Relaxed structures from a DFT study of these cases:
- bis(hexafluoroacetylacetonato)copper adsorbed on bare Cu(111)
- the reaction Cu(hfac)2 → Cu(hfac)* + hfac* (Cu(hfac)2 = bis(hexafluoroacetylacetonato)copper) on bare Cu(111)

They can include metastable forms and reference structures, such as a clean host or a free molecule. Learned potentials proposed many of the starting structures, and made any amorphous part.

A slab (C10Cu109F12H2O4), relaxed in r2SCAN+rVV10 with the first 54 atoms held:
137
Lattice="13.0813 0 0 -6.5407 11.3288 0 0 0 30" pbc="T T F"
Cu 2.907 0 6
Cu 7.267 0 6
Cu 11.628 0 6
Cu 0.727 1.259 6
Cu 5.087 1.259 6
Cu 9.448 1.259 6
Cu -1.454 2.518 6
Cu 2.907 2.518 6
Cu 7.267 2.518 6
Cu 0.727 3.776 6
Cu 5.087 3.776 6
Cu 9.448 3.776 6
Cu -1.454 5.035 6
Cu 2.907 5.035 6
Cu 7.267 5.035 6
Cu -3.634 6.294 6
Cu 0.727 6.294 6
Cu 5.087 6.294 6
Cu -1.454 7.552 6
Cu 2.907 7.552 6
Cu 7.267 7.552 6
Cu -3.634 8.811 6
Cu 0.727 8.811 6
Cu 5.087 8.811 6
Cu -5.814 10.07 6
Cu -1.454 10.07 6
Cu 2.907 10.07 6
Cu 1.454 0 8.056
Cu 5.814 0 8.056
Cu 10.174 0 8.056
Cu -0.727 1.259 8.056
Cu 3.634 1.259 8.056
Cu 7.994 1.259 8.056
Cu 1.454 2.518 8.056
Cu 5.814 2.518 8.056
Cu 10.174 2.518 8.056
Cu -0.727 3.776 8.056
Cu 3.634 3.776 8.056
Cu 7.994 3.776 8.056
Cu -2.907 5.035 8.056
Cu 1.454 5.035 8.056
Cu 5.814 5.035 8.056
Cu -0.727 6.294 8.056
Cu 3.634 6.294 8.056
Cu 7.994 6.294 8.056
Cu -2.907 7.552 8.056
Cu 1.454 7.552 8.056
Cu 5.814 7.552 8.056
Cu -5.087 8.811 8.056
Cu -0.727 8.811 8.056
Cu 3.634 8.811 8.056
Cu -2.907 10.07 8.056
Cu 1.454 10.07 8.056
Cu 5.814 10.07 8.056
Cu -0.001 0.004 10.093
Cu 2.173 1.266 10.088
Cu 6.536 1.255 10.089
Cu 10.905 1.273 10.133
Cu -0.025 2.524 10.133
Cu 4.361 2.52 10.092
Cu 8.713 2.511 10.085
Cu 2.184 3.775 10.091
Cu 6.543 3.776 10.102
Cu 10.899 3.757 10.087
Cu 0.007 5.034 10.073
Cu 4.364 5.034 10.095
Cu 8.715 5.041 10.074
Cu -2.186 6.306 10.089
Cu 2.191 6.295 10.089
Cu 6.546 6.287 10.098
Cu -4.35 7.553 10.135
Cu -0.008 7.554 10.117
Cu 4.367 7.552 10.092
Cu -2.185 8.808 10.137
Cu 2.168 8.806 10.117
Cu 6.543 8.807 10.096
Cu -4.355 10.061 10.112
Cu -0.005 10.058 10.114
Cu 4.361 10.07 10.093
Cu -2.177 11.319 10.111
Cu 2.181 11.321 10.087
Cu 2.893 0.043 12.11
Cu 7.28 0.023 12.116
Cu 9.428 1.248 12.12
Cu 0.726 1.26 12.127
Cu 5.089 1.285 12.133
Cu 2.912 2.528 12.132
Cu 7.255 2.515 12.133
Cu 0.753 3.776 12.121
Cu 5.089 3.778 12.136
Cu 9.404 3.757 12.075
Cu -1.414 5.027 12.05
Cu 2.926 5.028 12.134
Cu 7.262 5.028 12.15
Cu 0.767 6.261 12.104
Cu 5.088 6.286 12.136
Cu 2.93 7.538 12.13
Cu 7.239 7.533 12.127
Cu 5.082 8.805 12.132
Cu 2.916 10.072 12.13
Cu 7.233 10.079 12.112
Cu 5.078 11.321 12.133
Cu 9.437 6.242 12.182
Cu -1.48 7.471 12.155
Cu -3.662 8.797 12.178
Cu 0.78 8.803 12.169
Cu -1.467 10.14 12.154
Cu 11.62 2.518 12.271
O -0.784 8.743 13.705
Cu -2.756 4.838 13.983
O -3.667 9.08 14.127
O 11.327 3.01 14.4
C -0.879 8.477 14.964
F 11.673 0.35 15.079
F 0.484 1.415 15.052
F 0.739 6.78 15.153
F 1.446 8.83 15.219
C -3.307 8.779 15.282
C -1.456 2.662 15.58
C 0.44 8.024 15.59
C -0.705 1.325 15.681
C -2.009 8.499 15.749
O -2.833 5.291 15.851
F 7.824 7.647 15.957
F -5.228 9.799 16.208
C -4.477 8.69 16.279
C -1.731 3.355 16.753
C -2.391 4.59 16.795
H -1.898 8.246 16.791
F -0.472 0.945 16.938
F 0.406 7.988 16.922
F -4.081 8.539 17.547
H -1.422 2.916 17.688
C -2.605 5.241 18.174
F 9.209 5.633 18.314
F -1.82 6.331 18.283
F -2.306 4.426 19.194
